Relaxed structures: Cc BiScO3(010) on F-43m ZnSe(110)

1 cell of BiScO3(010) on 4 of ZnSe(110), with [001] along [1-1-1]; the film is strained by −0.7% and −3.5% in the plane and +1.8% along its normal. The learned potential PET-MAD placed the film on the substrate, for up to three pairs of terminations. DFT then relaxed up to 6 Å on each side of the interface, with the rest of the substrate held and the rest of the film rigid, and the same atoms of each slab alone.

The interface (28 Bi, 84 O, 28 Sc, 40 Se and 40 Zn atoms), relaxed in r2SCAN+rVV10:
220
Lattice="7.9828 5.6447 0 -7.9828 5.6447 0 0 0 53.76" pbc="T T F"
Se -3.995 4.356 6.737
Se -0.003 4.356 6.737
Se 3.988 4.356 6.737
Se -0.003 10.001 6.737
Zn -2 3.236 7.369
Zn 1.991 3.236 7.369
Zn -2 8.88 7.369
Zn 1.991 8.88 7.369
Zn -3.991 5.633 8.806
Zn 0.001 5.633 8.806
Zn 3.992 5.633 8.806
Zn 0.001 11.277 8.806
Se -5.988 7.052 8.907
Se -1.996 7.052 8.907
Se 1.995 7.052 8.907
Se 5.987 7.052 8.907
Zn -1.994 2.833 10.905
Zn 1.997 2.833 10.905
Se -3.991 4.252 10.862
Se 0 4.252 10.862
Se 3.992 4.252 10.862
Zn -1.994 8.478 10.905
Zn 1.997 8.478 10.905
Se 0 9.897 10.862
Zn 0 0 12.875
Se -1.996 1.411 12.875
Se 1.996 1.411 12.875
Zn -3.991 5.645 12.875
Zn 0 5.645 12.875
Zn 3.991 5.645 12.875
Se -1.996 7.056 12.875
Se 1.996 7.056 12.875
Zn -1.996 2.822 14.871
Zn 1.996 2.822 14.871
Se -3.991 4.234 14.871
Se 0 4.234 14.871
Se 3.991 4.233 14.871
Zn -1.996 8.467 14.871
Zn 1.996 8.467 14.871
Se 0 9.878 14.871
Zn 0 0 16.866
Se -1.996 1.411 16.866
Se 1.996 1.411 16.866
Zn -3.991 5.645 16.866
Zn 0 5.645 16.866
Zn 3.991 5.645 16.866
Se -1.996 7.056 16.866
Se 1.996 7.056 16.866
Zn -1.996 2.822 18.862
Zn 1.996 2.822 18.862
Se -3.991 4.234 18.862
Se 0 4.234 18.862
Se 3.991 4.233 18.862
Zn -1.996 8.467 18.862
Zn 1.996 8.467 18.862
Se 0 9.878 18.862
Zn -3.996 5.729 20.798
Zn 0.018 5.68 20.795
Se 2.018 7.045 20.821
Se 6 6.994 20.788
Se 1.964 1.412 20.865
Zn 4.004 5.599 20.893
Se -1.969 7.088 20.907
Zn 0.004 11.203 20.948
Zn -2.018 3.008 22.537
Se 0.107 4.148 22.698
Se -4.054 4.246 22.714
Zn 1.932 8.539 22.747
Se 4.072 4.181 22.906
Zn 2.14 2.685 22.955
Se -0.051 9.895 23.047
Zn -1.991 8.319 23.075
Zn -0.188 5.816 24.334
Se -1.949 1.702 24.53
Se 1.974 6.862 24.543
Zn 4.193 5.756 24.727
Zn 0.091 0.364 24.85
Zn -4.161 5.24 24.918
Se -2.148 6.82 25.047
Se -5.763 7.085 24.999
O -4.459 3.886 26.332
O 4.432 5.856 26.639
O -0.288 0.582 26.793
O 0.326 8.855 26.842
Bi 2.157 7.983 26.996
Bi -2.016 1.67 27.295
O -1.762 4.211 27.602
O 1.913 4.504 27.602
Sc -3.691 4.561 28.133
Sc 0.064 10.368 28.093
Sc 0.05 4.742 28.246
Sc 3.831 4.733 28.163
Bi 1.839 2.01 28.369
O -5.852 5.221 28.448
Bi -1.973 7.562 28.415
O -1.985 9.845 28.472
O 3.722 2.85 29.001
O -0.157 6.458 29.198
O -3.316 6.039 29.428
O -0.589 0.575 29.557
O -4.231 3.285 29.58
O 0.343 3.305 29.561
O 4.229 5.831 29.791
O 0.422 9.289 29.885
Bi -5.793 4.657 30.56
Bi 6.083 4.808 30.601
O -5.956 7.039 30.569
O -1.956 8.027 30.581
Sc -3.943 7.482 30.941
Sc 0.011 1.88 31.023
Sc 4.026 7.473 31.011
Sc 0.081 7.564 30.968
O -1.972 2.38 31.438
Bi 2.021 4.608 31.407
Bi -1.976 4.778 31.367
O 2.044 7.012 31.414
O 3.711 3.416 32.211
O -0.398 5.977 32.234
O -3.603 5.98 32.286
O 0.577 3.322 32.397
O 4.564 6.169 32.609
O -0.287 0.6 32.676
O -4.435 3.167 32.65
O 0.377 8.778 32.653
O -1.947 4.175 33.535
O 2.042 5.205 33.538
Bi -1.935 1.778 33.579
Bi 2.004 7.602 33.594
Sc -3.943 4.684 33.949
Sc 0.04 4.687 33.924
Sc 4.04 4.683 33.936
Sc 0.043 10.329 33.961
Bi 1.995 1.958 34.289
O -5.938 5.203 34.349
Bi -1.941 7.423 34.308
O -1.946 9.819 34.35
O 0.373 3.138 35.235
O 3.549 3.159 35.226
O -0.287 6.25 35.206
O -3.414 6.161 35.286
O -0.443 0.345 35.598
O -4.278 3.422 35.623
O 4.368 5.956 35.601
O 0.573 8.991 35.557
Bi -5.927 4.6 36.527
Bi 5.995 4.78 36.542
O -5.939 6.997 36.483
O -1.949 8.028 36.485
Sc 0.049 1.862 36.897
Sc -3.951 7.509 36.871
Sc 0.049 7.505 36.883
Sc 4.035 7.507 36.908
Bi -1.996 4.781 37.237
O -1.947 2.38 37.297
Bi 2.051 4.601 37.255
O 2.046 6.996 37.298
O 0.577 3.338 38.233
O 3.704 3.428 38.153
O -3.618 5.961 38.182
O -0.443 5.981 38.173
O -4.435 3.167 38.545
O 4.564 6.169 38.504
O 0.377 8.778 38.548
O -0.287 0.6 38.571
O -1.947 4.175 39.43
O 2.042 5.205 39.433
Bi -1.935 1.778 39.474
Bi 2.004 7.602 39.489
Sc -3.943 4.684 39.844
Sc 0.04 4.687 39.819
Sc 4.04 4.683 39.831
Sc 0.043 10.329 39.856
Bi 1.995 1.958 40.184
O -5.938 5.203 40.244
Bi -1.941 7.423 40.203
O -1.946 9.819 40.245
O 0.373 3.138 41.13
O 3.549 3.159 41.121
O -0.287 6.25 41.101
O -3.414 6.161 41.181
O -0.443 0.345 41.493
O -4.278 3.422 41.519
O 4.368 5.956 41.496
O 0.573 8.991 41.452
O -5.924 6.95 42.323
Bi -5.93 4.59 42.375
O -1.938 7.952 42.37
Bi 5.966 4.769 42.476
Sc -3.959 7.53 42.737
Sc 0.055 7.493 42.75
Sc 0.111 1.834 42.803
Sc 4.068 7.488 42.852
Bi -1.982 4.818 43.12
O -1.858 2.515 43.198
Bi 2.038 4.706 43.265
O 2.091 7.306 43.279
O -0.103 5.695 43.82
O 3.903 3.531 43.91
O -3.723 6 44.113
O 0.946 3.128 44.284
O 4.765 6.121 44.286
O 0.069 8.709 44.42
O -0.276 0.636 44.45
O -4.082 2.901 44.874
Bi -2.01 2.006 45.347
O -1.882 4.324 45.259
O 2.18 5.321 45.363
Bi 1.821 7.775 45.475
Sc 4.197 4.56 45.613
Sc -0.098 10.316 45.559
Sc -4.123 4.81 45.719
Sc 0.081 4.855 45.848
Bi 1.782 2.071 46.148
O -6.114 4.42 46.081
Bi -2.236 7.385 46.188
O 6.088 4.406 46.321
O 3.483 3.089 46.721
O -0.312 6.62 46.675
O 0.335 3.238 46.976
O -3.402 5.955 47.101

The strained slab of Cc BiScO3(010) alone (28 Bi, 84 O and 28 Sc atoms), relaxed in r2SCAN+rVV10:
140
Lattice="7.9828 5.6447 0 -7.9828 5.6447 0 0 0 33.6" pbc="T T F"
O 4.623 6 6.607
O 0.362 8.863 6.716
O 3.499 8.751 6.956
O -0.297 0.986 7.061
O -1.856 4.331 7.387
Bi 1.823 7.718 7.549
Bi -2.2 1.754 7.576
O 1.918 4.442 7.62
Sc 0.1 10.485 7.844
Sc 3.913 4.808 7.957
Sc -3.769 4.565 8.067
Sc -0.045 4.651 8.116
Bi 1.864 2.094 8.213
O -5.789 5.325 8.328
Bi -1.978 7.629 8.328
O -1.849 9.948 8.418
O 3.931 2.899 8.817
O -0.236 6.281 9.197
O 0.122 3.068 9.288
O -3.193 6.108 9.373
O 0.978 8.779 9.402
O 4.299 5.977 9.575
O -4.083 3.523 9.771
O 7.895 5.684 9.867
O 2.12 1.643 10.404
Bi -5.918 4.705 10.424
O -1.818 8.137 10.465
Bi 6.023 4.79 10.569
Sc -3.878 7.489 10.81
Sc 0.08 1.827 10.945
Sc 0.152 7.466 10.866
Sc 4.052 7.514 10.946
Bi -2.001 4.755 11.224
O -1.911 2.295 11.312
Bi 2.06 4.562 11.319
O 2.095 6.923 11.351
O 3.797 3.444 12.093
O -0.379 5.945 12.137
O -3.581 5.99 12.184
O 0.617 3.281 12.296
O 4.585 6.143 12.517
O -0.266 0.574 12.583
O -4.413 3.142 12.557
O 0.398 8.753 12.561
O -1.926 4.149 13.442
O 2.064 5.18 13.445
Bi -1.914 1.752 13.486
Bi 2.025 7.577 13.502
Sc 0.061 4.661 13.831
Sc 4.061 4.658 13.843
Sc -3.921 4.659 13.856
Sc 0.065 10.304 13.868
Bi 2.017 1.933 14.196
Bi -1.919 7.398 14.215
O -5.917 5.177 14.256
O -1.925 9.793 14.257
O 0.394 3.113 15.142
O 3.57 3.133 15.133
O -0.266 6.225 15.113
O -3.393 6.135 15.193
O -0.422 0.319 15.505
O -4.257 3.397 15.531
O 4.389 5.931 15.508
O 0.594 8.966 15.464
Bi -5.906 4.575 16.434
Bi 6.016 4.754 16.449
O -5.918 6.972 16.39
O -1.928 8.002 16.392
Sc 0.07 1.836 16.804
Sc -3.93 7.484 16.779
Sc 0.07 7.48 16.791
Sc 4.056 7.482 16.816
Bi -1.975 4.755 17.144
O -1.926 2.355 17.204
Bi 2.072 4.576 17.162
O 2.067 6.971 17.205
O 0.599 3.313 18.14
O 3.726 3.402 18.061
O -3.597 5.935 18.089
O -0.422 5.956 18.08
O 4.585 6.143 18.412
O -0.266 0.574 18.478
O -4.413 3.142 18.453
O 0.398 8.753 18.456
O -1.926 4.149 19.337
O 2.064 5.18 19.34
Bi -1.914 1.752 19.381
Bi 2.025 7.577 19.397
Sc 0.061 4.661 19.726
Sc 4.061 4.658 19.738
Sc -3.921 4.659 19.752
Sc 0.065 10.304 19.763
Bi 2.017 1.933 20.091
Bi -1.919 7.398 20.11
O -5.917 5.177 20.151
O -1.925 9.793 20.152
O 0.394 3.113 21.037
O 3.57 3.133 21.028
O -0.266 6.225 21.008
O -3.393 6.135 21.088
O -0.422 0.319 21.4
O -4.257 3.397 21.426
O 4.389 5.931 21.403
O 0.594 8.966 21.359
O -5.903 6.924 22.23
Bi -5.909 4.565 22.282
O -1.916 7.927 22.277
Bi 5.987 4.743 22.383
Sc -3.938 7.504 22.645
Sc 0.133 1.809 22.71
Sc 0.077 7.467 22.657
Sc 4.089 7.462 22.759
Bi -1.961 4.793 23.027
O -1.837 2.49 23.105
Bi 2.059 4.68 23.172
O 2.112 7.28 23.186
O -0.082 5.67 23.727
O 3.924 3.506 23.817
O -3.702 5.974 24.02
O 0.968 3.102 24.191
O 4.786 6.096 24.194
O 0.09 8.684 24.327
O -0.254 0.61 24.358
O -4.061 2.876 24.781
O -1.861 4.299 25.167
Bi -1.989 1.981 25.254
O 2.201 5.296 25.27
Bi 1.842 7.75 25.382
Sc 4.219 4.534 25.52
Sc -0.076 10.29 25.466
Sc -4.102 4.785 25.626
Sc 0.102 4.83 25.755
O -6.093 4.395 25.988
Bi 1.803 2.046 26.055
Bi -2.215 7.359 26.095
O 6.11 4.381 26.228
O 3.505 3.063 26.628
O -0.291 6.594 26.582
O 0.356 3.213 26.883
O -3.381 5.93 27.008
